Relaxed structures: amorphous SiO2/HfO2 with an oxide layer of 75% Ti and 25% Zr

Each slab has the added oxide between SiO2 below and HfO2 above. Learned potentials melted, quenched and relaxed it. DFT then relaxed only its middle, for up to 12 steps.

A slab (Hf24O112Si24Ti6Zr2), relaxed in r2SCAN:
168
Lattice="10.5 0 0 0 10.5 0 0 0 29" pbc="T T F"
O 7.487 4.775 5.25
O 4.785 4.361 5.359
O 6.222 2.207 5.522
O 2.153 3.563 5.719
O 9.976 4.324 5.684
O 9.567 6.902 5.715
Si 6.265 3.812 5.808
O 1.538 8.068 5.935
O 0.274 1.742 6.009
Si 8.825 5.439 6.013
O 9.984 9.557 6.104
O 6.051 10.086 6.082
O 8.296 1.01 6.176
Si 3.409 4.463 6.242
Si 0.625 3.317 6.254
O 2.889 5.972 6.264
O 4.306 8.141 6.339
Si 6.728 1.001 6.506
Si 10.488 8.053 6.453
Si 9.77 0.587 6.597
Si 2.859 7.511 6.704
Si 5.507 8.925 7.085
O 6.395 3.799 7.429
O 8.242 5.737 7.5
O 6.797 7.999 7.523
O 0.604 3.731 7.808
O 3.838 4.085 7.776
O 6.477 1.127 8.134
O 0.049 7.833 8.105
O 9.853 0.628 8.204
Si 7.15 6.618 8.317
O 2.609 7.785 8.288
Si 5.287 4.387 8.438
O 4.895 9.647 8.404
O 5.663 5.964 8.505
Si 1.293 8.355 9.003
O 1.466 9.952 8.975
Si 0.393 0.566 9.427
Si 0.817 3.517 9.45
O 1.213 1.94 9.635
Si 6.285 1.889 9.56
O 5.441 3.304 9.64
O 7.884 6.847 9.744
Si 4.94 9.783 9.965
O 7.767 2.188 10.113
O 1.92 4.533 10.108
O 5.414 0.765 10.374
O 9.994 3.661 10.404
O 6.003 8.663 10.408
O 1.341 7.918 10.585
O 10.123 10.495 10.729
O 3.59 9.348 10.77
O 3.491 6.572 11.079
Si 8.112 6.337 11.271
Si 2.839 8.037 11.34
Ti 8.551 3.18 11.416
O 7.726 4.791 11.369
Si 2.666 5.163 11.444
O 3.801 4.096 11.895
O 9.556 6.701 11.865
Si 6.612 8.663 11.879
O 7.719 9.813 11.894
Si 9.217 10.424 12.068
O 7.101 7.186 12.246
O 6.285 2.679 12.297
O 3.921 1.496 12.456
O 8.885 1.47 12.456
Si 4.691 2.932 12.601
O 1.601 5.664 12.573
O 2.367 8.348 12.867
Zr 0.533 7.366 12.977
O 5.402 8.932 12.957
O 9.912 9.408 13.143
Ti 4.293 0.091 13.534
O 8.697 3.564 13.719
Hf 7.295 1.875 13.949
O 4.759 3.277 14.186
O 5.692 0.668 14.376
O 5.462 6.138 14.422
O 2.876 0.165 14.637
Ti 5.712 7.865 14.597
O 8.43 0.538 14.873
O 0.506 7.956 14.949
O 7.417 8.364 15.086
O 4.147 8.42 15.313
Zr 9.169 9.373 15.303
O 1.626 2.7 15.418
Hf 5.543 4.462 15.472
Hf 2.226 9.055 15.476
Hf 8.917 3.94 15.628
O 7.097 2.917 15.657
O 0.393 5.005 15.806
O 0.559 0.036 15.872
O 3.291 4.967 15.852
Si 1.841 4.217 15.974
O 7.453 5.353 15.975
Si 0.864 1.557 16.387
O 9.973 2.352 16.791
O 2.577 9.438 17.415
O 8.478 9.758 17.399
O 5.252 4.173 17.493
O 2.035 1.462 17.593
O 1.956 6.841 17.62
O 9.057 7.034 17.613
O 5.323 1.302 17.714
O 1.858 4.212 17.664
O 5.465 6.69 17.679
O 9.006 4.482 17.769
Hf 3.678 5.695 17.966
Hf 0.203 5.795 18.002
Hf 7.359 5.838 17.972
O 5.473 9.423 17.971
Ti 6.98 0.165 18.075
Ti 3.711 0.401 18.161
O 7.399 1.911 18.854
Hf 5.492 2.961 19.069
Hf 9.125 2.974 19.148
Hf 1.931 8.398 19.12
Hf 9.079 8.536 19.095
Hf 1.881 2.86 19.225
Ti 5.451 8.059 19.174
O 3.695 1.897 19.41
O 0.228 7.195 19.439
O 3.75 7.251 19.38
O 7.202 7.362 19.362
O 0.185 1.905 19.485
O 7.095 4.456 19.522
O 0.253 9.647 19.509
O 0.26 4.475 19.595
O 3.718 4.46 19.558
O 3.534 9.835 19.642
O 7.377 9.89 19.641
O 1.967 3.329 21.235
O 5.469 3.326 21.234
O 8.964 3.328 21.233
O 1.971 8.579 21.239
O 5.465 8.577 21.233
O 8.966 8.576 21.236
O 1.967 0.606 21.431
O 5.465 0.605 21.432
O 8.966 0.604 21.43
O 1.967 5.857 21.43
O 5.467 5.854 21.428
O 8.967 5.856 21.43
Hf 0.216 4.744 21.717
Hf 3.717 4.742 21.716
Hf 7.216 4.742 21.716
Hf 0.216 9.993 21.721
Hf 3.715 9.991 21.721
Hf 7.214 9.992 21.718
Hf 1.966 2.079 22.82
Hf 5.466 2.079 22.821
Hf 8.965 2.08 22.818
Hf 1.968 7.328 22.822
Hf 5.467 7.329 22.818
Hf 8.967 7.329 22.821
O 0.216 0.934 23.245
O 3.714 0.933 23.247
O 7.216 0.934 23.242
O 0.213 3.376 23.191
O 3.717 3.374 23.192
O 7.216 3.376 23.194
O 0.218 6.183 23.244
O 3.718 6.181 23.243
O 7.217 6.183 23.242
O 0.215 8.625 23.196
O 3.72 8.624 23.198
O 7.214 8.625 23.192

A slab (Hf24O112Si24Ti6Zr2), relaxed in r2SCAN:
168
Lattice="10.5 0 0 0 10.5 0 0 0 29" pbc="T T F"
O 8.751 1.072 5.256
O 0.899 1.515 5.372
O 9.747 3.645 5.463
O 7.981 8.925 5.533
O 6.188 0.344 5.733
O 9.071 6.394 5.739
O 3.649 1.097 5.787
Si 9.928 2.061 5.843
Si 7.746 10.481 5.973
O 7.373 4.471 6.112
Si 8.949 4.845 6.245
Si 2.13 1.106 6.371
Si 8.864 7.868 6.415
O 10.311 8.581 6.494
Si 5.07 1.144 6.586
O 5.533 2.681 6.752
O 1.906 10.106 6.947
Si 6.373 3.944 7.262
O 9.815 1.931 7.472
O 2.064 2.247 7.504
O 8.029 0.079 7.579
O 5.334 5.141 7.603
Si 0.784 9.171 7.631
O 9.45 4.824 7.802
O 8.181 7.773 7.9
O 4.922 0.519 8.086
O 1.421 7.861 8.316
Si 9.256 0.728 8.411
O 7.304 3.575 8.556
O 10.433 10.126 8.643
O 3.167 4.187 8.753
Si 4.35 5.271 8.872
Si 2.384 2.801 8.967
O 3.718 6.763 8.951
Si 8.522 4.481 9.105
Si 4.088 0.287 9.44
Si 2.648 7.862 9.387
Si 8.323 7.508 9.531
O 3.335 9.335 9.479
O 3.066 1.522 9.683
O 8.113 5.911 9.734
O 8.682 1.001 9.848
O 1.251 3.308 10.031
O 5.212 4.975 10.239
O 9.038 3.519 10.27
O 9.746 7.88 10.271
O 7.142 8.268 10.369
O 5.152 0.424 10.62
O 1.887 7.412 10.745
Si 8.905 2.064 11.005
Si 0.484 8.021 11.317
Si 0.738 3.326 11.575
O 10.34 1.969 11.74
O 0.872 9.567 11.703
Si 5.678 5.272 11.769
Si 6.536 8.169 11.893
O 5.555 6.883 11.982
O 7.752 1.831 12.051
O 10.371 4.615 12.101
Si 4.91 0.293 12.211
O 7.198 4.876 12.218
O 3.312 0.035 12.464
O 5.749 9.427 12.52
O 1.863 3.17 12.727
O 4.638 4.441 12.731
O 0.192 7.265 12.733
O 7.825 8.017 12.893
Si 1.893 9.945 12.927
O 5.396 1.576 13.022
Ti 8.85 4.83 13.109
O 2.107 8.605 13.83
O 1.162 0.466 13.948
Zr 7.203 1.973 13.925
O 8.706 3.421 14.126
Si 4.556 3.855 14.231
Si 0.804 7.706 14.188
Zr 1.686 2.308 14.478
O 9.109 6.082 14.482
Ti 8.215 7.603 14.585
O 8.882 0.753 14.695
O 3.607 2.634 14.728
O 6.066 3.698 14.859
O 10.135 8.603 14.94
O 6.587 6.646 14.994
O 6.378 0.585 15.189
O 3.989 5.121 15.18
O 1.389 6.528 15.153
Ti 9.912 0.034 15.823
O 1.281 3.876 15.872
Ti 2.392 5.316 16.066
Ti 6.208 5.366 16.119
O 7.812 8.731 16.139
O 4.739 8.925 16.207
O 0.69 1.372 16.258
Ti 6.238 9.848 16.378
O 7.485 5.855 17.39
O 9.003 0.813 17.471
O 5.067 6 17.458
O 6.244 3.535 17.585
O 2.507 6.451 17.645
O 2.985 3.892 17.679
O 9.963 9.045 17.67
O 6.126 0.821 17.819
Hf 1.184 2.692 17.801
O 2.557 9.026 17.802
O 2.884 1.378 17.856
O 9.688 3.418 17.9
Hf 4.31 7.919 17.91
O 9.927 6.491 17.984
Hf 8.253 7.775 18.028
Hf 4.54 2.531 18.23
Hf 7.934 2.464 18.15
O 6.287 8.52 18.17
Hf 0.994 7.85 18.319
Hf 6.265 5.287 19.192
Hf 9.692 5.008 19.319
Hf 2.675 10.463 19.304
Hf 9.734 10.467 19.27
O 1.081 4.136 19.358
Hf 2.86 5.212 19.359
O 0.869 1.382 19.514
O 8.148 9.242 19.541
O 4.379 9.323 19.486
Hf 6.246 10.162 19.482
O 4.602 4.026 19.6
O 7.882 4.005 19.55
O 0.944 9.334 19.721
O 4.546 1.324 19.832
O 7.99 1.311 19.793
O 4.458 6.629 19.76
O 7.923 6.575 19.771
O 1.187 6.615 19.873
O 2.748 0.2 21.442
O 6.252 0.198 21.443
O 9.746 0.204 21.444
O 2.746 5.448 21.447
O 6.247 5.449 21.445
O 9.754 5.455 21.449
O 2.749 2.725 21.639
O 6.251 2.725 21.638
O 9.749 2.732 21.635
O 2.749 7.974 21.641
O 6.25 7.975 21.639
O 9.751 7.981 21.638
Hf 0.997 1.614 21.925
Hf 4.498 1.612 21.926
Hf 8.001 1.613 21.928
Hf 0.999 6.862 21.933
Hf 4.499 6.861 21.93
Hf 8.001 6.864 21.929
Hf 2.748 4.197 23.03
Hf 6.25 4.197 23.028
Hf 9.75 4.198 23.03
Hf 2.75 9.448 23.027
Hf 6.251 9.448 23.028
Hf 9.75 9.451 23.028
O 0.998 0.243 23.397
O 4.499 0.241 23.399
O 7.997 0.241 23.403
O 0.999 5.492 23.409
O 4.497 5.49 23.402
O 7.997 5.49 23.4
O 0.997 3.049 23.454
O 4.5 3.049 23.453
O 8.001 3.049 23.456
O 0.999 8.302 23.457
O 4.5 8.3 23.453
O 8.001 8.3 23.456

A slab (Hf24O112Si24Ti6Zr2), relaxed in r2SCAN:
168
Lattice="10.5 0 0 0 10.5 0 0 0 30" pbc="T T F"
O 8.5 3.417 5.348
O 6.526 1.433 5.866
Si 7.221 2.867 6.268
O 3.839 0.305 6.436
O 5.876 3.805 6.481
Si 9.366 3.855 6.737
Si 5.399 0.698 6.833
O 9.153 5.465 6.89
O 0.466 3.497 6.957
O 6.089 9.77 7.1
O 1.533 9.385 7.287
Si 2.679 0.043 7.584
O 8.234 2.994 7.62
O 3.312 3.668 7.581
O 7.688 7.738 7.678
O 1.906 1.447 7.816
Si 4.943 3.433 7.791
Si 1.785 3.06 7.883
O 5.182 1.82 8.023
Si 8.811 6.591 8.011
O 10.291 7.312 8.203
Si 6.584 8.789 8.268
Si 1.046 8.331 8.466
O 2.461 7.602 8.909
O 5.242 8.067 8.89
O 3.459 9.999 8.93
O 5.672 4.279 8.971
O 8.081 5.749 9.208
O 7.314 9.8 9.317
O 1.367 3.552 9.379
Si 3.756 8.474 9.462
O 0.505 9.265 9.68
Si 6.686 5.183 9.866
O 7.296 1.843 10.188
O 9.533 3.281 10.397
Si 7.68 0.312 10.533
O 5.831 6.334 10.546
O 9.297 0.317 10.644
Si 0.578 3.47 10.794
Si 8.09 2.978 11.032
O 4.033 8.185 11.031
Si 10.228 9.554 11.031
O 7.199 4.296 11.1
O 0.755 4.839 11.645
Si 5.127 7.172 11.717
O 9.307 8.389 11.715
O 1.055 2.255 11.773
O 0.861 10.116 12.025
O 7.221 0.052 12.086
O 8.238 2.527 12.582
O 6.318 7.88 12.557
O 4.317 6.137 12.652
Si 0.85 1.031 12.802
O 4.798 3.522 13.082
Si 1.109 5.35 13.147
O 1.477 6.925 13.066
Ti 8.039 8.247 13.073
O 4.454 0.906 13.205
O 3.017 9.073 13.29
Ti 7.967 1.07 13.58
O 2.445 4.571 13.642
Si 4.028 4.87 13.582
O 10.004 1.038 13.708
O 2.012 0.924 13.928
Si 3.346 10.495 13.945
Si 4.863 2.233 14.055
Si 2.047 8.034 14.087
O 8.344 9.693 14.115
O 10.415 5.091 14.209
O 6.405 1.895 14.54
O 8.537 7.144 14.457
O 0.794 8.812 14.74
O 4.576 5.131 15.069
O 3.015 7.45 15.26
O 3.906 2.457 15.359
Ti 9.017 5.373 15.393
Hf 9.975 10.082 15.377
O 3.893 10.186 15.441
O 8.478 1.217 15.576
O 6.198 8.732 15.647
O 7.058 5.723 15.781
O 8.849 3.667 16.048
Si 5.661 5.086 16.242
Si 5.136 9.696 16.336
Ti 7.041 1.996 16.485
Zr 7.694 7.734 16.546
O 0.544 0.727 16.677
O 5.912 3.533 16.739
O 8.95 9.204 16.82
O 5.849 0.586 16.965
O 9.284 6.181 16.984
Zr 10.089 2.513 17.146
Ti 3.287 2.809 17.096
O 1.888 5.95 17.096
Ti 3.023 7.284 17.057
O 1.528 3.289 17.157
O 4.97 6.048 17.377
O 1.943 8.669 17.522
O 4.601 8.98 17.697
O 3.273 1.215 17.901
O 8.231 1.795 17.971
Hf 1.588 10.399 18.335
O 3.538 4.019 18.542
O 7.422 7.25 18.505
O 10.077 4.012 18.688
Hf 1.605 4.977 18.803
Hf 4.992 0.147 19.054
O 0.224 1.493 19.142
O 6.918 4.603 19.084
Hf 8.712 5.671 19.089
O 10.381 9.487 19.129
O 6.966 9.829 19.095
Hf 8.76 0.243 19.316
Hf 4.934 5.329 19.359
O 3.058 6.516 19.392
O 0.204 6.415 19.451
O 5.733 1.835 19.614
O 3.121 10.007 19.654
O 5.305 6.999 20.426
Hf 6.949 8.195 20.391
Hf 10.281 2.943 20.536
Hf 6.901 3.093 20.517
Hf 10.304 8.043 20.544
Hf 3.49 8.195 20.541
O 8.533 1.684 20.656
O 1.411 4.098 20.741
O 8.526 6.895 20.701
O 8.733 4.24 20.916
O 5.193 9.461 20.895
O 5.252 4.206 21.002
O 8.667 9.413 20.977
O 1.615 8.689 21.062
O 3.398 2.927 22.633
O 6.894 2.931 22.635
O 10.4 2.935 22.631
O 3.399 8.179 22.624
O 6.899 8.182 22.628
O 10.399 8.184 22.632
O 3.4 0.206 22.826
O 6.901 0.21 22.821
O 10.4 0.211 22.818
O 3.398 5.453 22.82
O 6.9 5.457 22.823
O 10.398 5.462 22.829
Hf 1.646 4.342 23.114
Hf 5.149 4.338 23.114
Hf 8.65 4.345 23.116
Hf 1.649 9.593 23.11
Hf 5.151 9.592 23.11
Hf 8.65 9.594 23.11
Hf 3.4 1.676 24.217
Hf 6.9 1.676 24.216
Hf 10.401 1.678 24.212
Hf 3.4 6.926 24.207
Hf 6.9 6.929 24.211
Hf 10.4 6.931 24.217
O 1.648 0.528 24.639
O 5.152 0.529 24.638
O 8.65 0.528 24.639
O 1.645 2.97 24.589
O 5.145 2.971 24.593
O 8.651 2.97 24.586
O 1.651 5.78 24.64
O 5.149 5.78 24.634
O 8.647 5.781 24.645
O 1.651 8.222 24.583
O 5.149 8.221 24.582
O 8.649 8.223 24.584

A slab (Hf24O112Si24Ti6Zr2), relaxed in r2SCAN:
168
Lattice="10.5 0 0 0 10.5 0 0 0 29" pbc="T T F"
O 1.021 2.878 5.339
O 8.848 3.365 5.318
O 9.662 0.844 5.469
O 3.728 3.622 5.504
O 1.872 5.429 5.525
O 8.555 5.945 5.548
O 8.934 8.699 5.466
O 5.6 1.878 5.807
O 6.349 4.383 5.8
Si 10.038 2.383 5.858
Si 2.183 3.877 5.934
Si 7.954 4.515 6.065
O 3.03 7.819 6.153
Si 8.817 10.15 6.201
Si 5.149 3.364 6.252
Si 9.135 7.288 6.267
O 4.617 9.996 6.321
O 7.244 10.468 6.317
O 0.26 7.228 6.445
Si 1.817 6.752 6.481
Si 5.798 0.552 6.697
Si 4.233 8.568 6.987
O 5.679 7.827 7.183
O 10.024 2.492 7.486
O 2.139 3.711 7.555
O 8.223 7.359 7.626
O 8.171 4.303 7.68
O 9.385 9.998 7.702
O 4.959 3.397 7.88
O 2.187 6.271 7.992
O 5.723 0.973 8.279
Si 9.48 3.697 8.428
Si 6.803 7.678 8.351
O 0.044 4.913 8.531
O 3.749 8.803 8.502
O 1.15 9.013 8.499
Si 1.66 4.864 8.587
Si 10.202 9.527 8.983
Si 5.25 2.34 9.059
O 6.812 9.017 9.301
O 6.476 6.439 9.368
Si 2.457 8.814 9.437
O 9.624 8.225 9.814
O 3.859 2.204 9.858
O 9.29 2.942 9.861
O 10.047 0.284 9.969
O 2.347 4.477 9.992
O 6.389 2.966 10.062
O 1.245 2.167 10.232
O 2.315 7.597 10.549
Si 10.226 1.773 10.556
Si 2.606 2.956 10.565
O 2.424 9.953 10.629
Si 6.136 6.486 10.949
Si 6.48 9.255 10.89
O 5.826 0.171 11.302
O 5.525 7.952 11.285
O 5.484 5.079 11.411
Si 6.312 3.648 11.541
Zr 9.343 7.938 11.707
Si 2.081 8.758 11.732
O 7.859 9.196 11.75
O 7.561 6.526 11.823
O 9.878 1.628 12.134
O 2.864 2.981 12.138
O 0.542 8.7 12.224
O 7.72 4.057 12.306
O 5.604 2.557 12.473
Si 5.913 0.992 12.732
O 2.985 8.769 13.011
Si 8.034 5.478 13.055
O 9.579 6.082 13.062
O 7.401 0.905 13.394
O 0.776 3.964 13.494
Ti 9.175 0.879 13.639
O 4.853 0.378 13.74
Ti 2.172 2.728 13.797
O 1.796 0.977 13.904
O 9.506 9.73 14.274
Ti 0.467 5.461 14.396
Hf 3.238 10.127 14.442
O 7.322 5.673 14.471
O 3.749 3.187 14.69
O 2.373 5.634 14.916
O 9.282 1.826 15.265
O 0.55 7.254 15.27
O 3.813 8.467 15.435
O 9.779 4.794 15.622
O 1.436 3.121 15.928
Ti 3.547 4.501 15.891
O 4.879 5.763 16.038
Hf 9.967 8.759 15.983
O 6.11 1.557 16.135
O 3.404 0.773 16.206
Zr 2.523 7.356 16.23
O 7.91 8.052 16.198
Ti 10.263 3.217 16.35
Hf 6.769 6.218 16.391
O 1.463 9.273 16.547
Ti 7.882 1.285 16.628
Si 4.625 1.664 16.802
O 4.45 3.241 17.257
O 9.347 10.397 17.315
O 8.456 2.731 17.412
O 2.583 5.221 17.454
O 9.674 7.761 17.835
O 6.177 7.479 17.921
O 6.969 4.874 17.994
O 7.125 0.264 18.064
O 3.233 8.059 18.05
Hf 2.561 10.149 18.134
O 4.467 0.853 18.249
O 10.461 3.992 18.204
Hf 7.789 8.825 18.203
O 1.304 1.225 18.47
Hf 1.804 4.366 19
Hf 8.582 4.079 19.078
Hf 5.064 4.006 19.181
Hf 10.171 0.531 19.269
Hf 4.767 7.789 19.34
O 1.056 9.373 19.363
Hf 0.108 7.56 19.534
Hf 5.809 0.535 19.645
O 6.316 2.565 19.636
O 3.357 3.114 19.696
O 1.386 6.084 19.732
O 6.381 9.109 19.749
O 4.295 5.858 19.766
O 9.091 2.261 19.886
O 8.988 5.927 19.852
O 9.02 9.329 19.851
O 3.847 9.622 19.892
O 4.968 0.697 21.52
O 10.216 0.694 21.501
O 4.966 4.195 21.52
O 10.216 4.189 21.505
O 4.969 7.691 21.519
O 10.216 7.695 21.503
O 2.44 0.693 21.708
O 7.687 0.69 21.704
O 2.442 4.189 21.71
O 7.687 4.192 21.698
O 2.443 7.694 21.709
O 7.688 7.69 21.695
Hf 3.558 2.441 22.006
Hf 8.805 2.442 21.983
Hf 3.559 5.942 22.003
Hf 8.806 5.941 21.983
Hf 3.557 9.444 22.002
Hf 8.805 9.441 21.982
Hf 0.964 0.691 23.091
Hf 6.223 0.689 23.102
Hf 0.968 4.188 23.093
Hf 6.224 4.19 23.099
Hf 0.967 7.692 23.09
Hf 6.225 7.688 23.098
O 2.115 2.438 23.527
O 4.929 2.445 23.479
O 7.372 2.442 23.515
O 10.173 2.44 23.458
O 2.114 5.941 23.519
O 4.928 5.942 23.479
O 7.372 5.941 23.514
O 10.174 5.942 23.457
O 2.113 9.441 23.523
O 4.928 9.444 23.474
O 7.371 9.435 23.516
O 10.172 9.447 23.456

A slab (Hf24O112Si24Ti6Zr2), relaxed in r2SCAN:
168
Lattice="10.5 0 0 0 10.5 0 0 0 29" pbc="T T F"
O 0.013 8.662 5.147
O 0.058 4.29 5.155
O 8.322 10.027 5.226
O 9.067 2.102 5.264
O 1.52 6.485 5.398
O 8.272 7.332 5.421
O 6.614 1.457 5.545
O 2.605 4.09 5.52
O 2.578 8.879 5.487
O 8.034 4.657 5.617
Si 9.26 3.594 5.824
Si 9.034 8.709 5.797
Si 8.101 0.973 5.9
Si 1.323 4.971 5.895
Si 1.286 8.006 5.876
O 4.821 10.1 5.91
O 4.25 2.17 6.004
O 4.728 7.453 6.041
O 4.949 4.838 6.343
Si 3.943 8.838 6.337
Si 5.319 1.043 6.4
Si 3.852 3.66 6.433
Si 8.076 6.075 6.425
Si 5.199 6.271 7.047
O 6.773 6.34 7.308
O 9.481 3.463 7.441
O 9.126 8.83 7.421
O 8.233 0.871 7.523
O 1.112 4.947 7.523
O 9.29 6.03 7.506
O 1.049 8.034 7.488
O 3.565 8.89 7.916
O 5.707 0.946 7.991
O 3.523 3.583 7.993
Si 10.117 4.784 8.145
Si 10.39 8.672 8.424
O 4.507 6.543 8.495
Si 7.152 0.854 8.742
O 1.491 1.993 8.77
O 0.389 10.094 8.986
Si 2.557 3.074 9.102
Si 4.081 7.966 9.195
O 7.262 2.269 9.495
O 9.988 7.623 9.543
O 10.265 4.664 9.727
O 7.269 10.18 9.805
Si 0.816 0.858 9.898
O 5.455 8.403 9.983
O 2.821 7.856 10.205
O 2.917 3.476 10.547
O 10.077 1.489 10.651
O 7.881 4.433 10.805
Si 6.73 9.036 10.804
O 2.02 0.532 10.892
Si 7.074 3.018 10.914
O 5.49 3.327 11.099
Si 9.65 7.699 11.113
Si 9.438 4.742 11.164
O 8.113 8.254 11.203
Si 4.038 3.145 11.745
O 9.567 6.238 11.735
Si 2.146 8.084 11.694
O 0.524 8.375 11.708
O 7.681 2.154 12.105
O 3.786 1.646 12.229
O 10.063 3.802 12.278
O 6.13 9.409 12.286
O 2.882 9.34 12.391
Si 2.58 0.518 12.527
O 2.447 6.713 12.523
Zr 9.601 1.847 12.605
O 3.716 4.349 12.741
O 5.048 6.637 12.887
O 9.12 10.379 13.059
O 1.228 1.375 13.191
Si 3.617 5.861 13.268
Ti 5.571 8.191 13.572
O 3.055 0.301 14.22
Ti 8.009 9.944 14.322
O 9.065 2.573 14.638
O 7.179 8.193 14.583
O 6.84 0.707 14.798
O 3.597 2.684 14.883
O 3.457 5.818 14.855
Ti 1.871 1.922 14.99
O 1.012 3.459 15.032
O 8.989 6.045 15.047
O 4.451 8.342 14.951
Hf 9.775 4.331 15.516
O 1.648 7.951 15.682
Zr 2.971 9.639 15.802
O 8.956 10.227 15.865
O 1.332 0.34 16.139
Hf 7.922 1.789 16.102
Hf 7.846 7.116 16.236
O 6.137 6.025 16.326
Ti 4.212 2.598 16.485
O 6.11 2.861 16.529
Hf 4.196 6.575 16.508
O 4.317 0.64 16.7
O 8.381 3.802 16.875
O 2.414 2.489 17.114
Ti 0.91 7.12 17.071
O 9.591 7.972 17.176
O 4.292 4.483 17.265
O 0.031 5.307 17.258
O 4.048 8.591 17.399
Hf 10.384 9.993 17.394
O 9.838 1.501 17.478
O 2.475 6.263 17.641
O 7.044 8.531 17.701
Hf 6.41 4.41 17.821
Hf 5.694 10.054 17.772
O 7.228 0.918 17.872
O 7.82 6.094 18.181
O 1.389 8.619 18.166
Ti 1.252 2.193 18.489
Hf 9.325 4.943 18.931
O 4.593 6.576 18.899
O 9.253 9.859 19.112
O 1.239 0.589 19.223
Hf 8.618 1.648 19.196
Hf 3.391 4.929 19.187
Hf 8.379 8.049 19.243
O 10.258 3.12 19.265
O 7.752 3.522 19.28
Hf 3.091 7.991 19.27
O 5.229 3.763 19.431
O 5.195 10.189 19.552
O 2.099 3.374 19.725
O 9.888 6.805 19.682
O 2.121 6.439 20.133
O 7.395 1.004 20.68
O 2.433 9.128 20.838
O 9.915 1.393 20.908
O 9.75 4.75 21.03
O 7.436 5.794 21.045
O 7.609 8.625 21.101
O 4.02 5.008 21.161
O 4.924 8.382 21.242
Hf 0.527 3.177 21.407
Hf 5.511 3.49 21.428
Hf 0.813 10.332 21.442
Hf 5.953 10.228 21.51
O 4.817 1.568 21.583
Hf 0.419 6.439 21.664
O 10.461 8.408 21.779
O 1.84 1.728 21.934
Hf 6.091 6.911 22.19
Hf 8.511 1.413 22.353
O 1.455 4.634 22.413
O 7.144 2.908 22.474
Hf 8.3 4.721 22.57
Hf 3.299 8.548 22.645
Hf 8.684 8.691 22.811
O 6.021 4.984 22.876
O 2.003 6.961 22.871
Hf 3.426 1.318 23.016
O 9.607 3.101 22.995
Hf 3.309 5.221 22.976
O 7.333 10.369 23.018
O 9.832 10.463 22.963
O 9.383 6.381 23.056
O 4.617 10.129 23.136
O 2.104 10.11 23.175
O 4.388 6.934 23.409
O 3.757 3.268 23.49
O 7.15 7.669 23.583
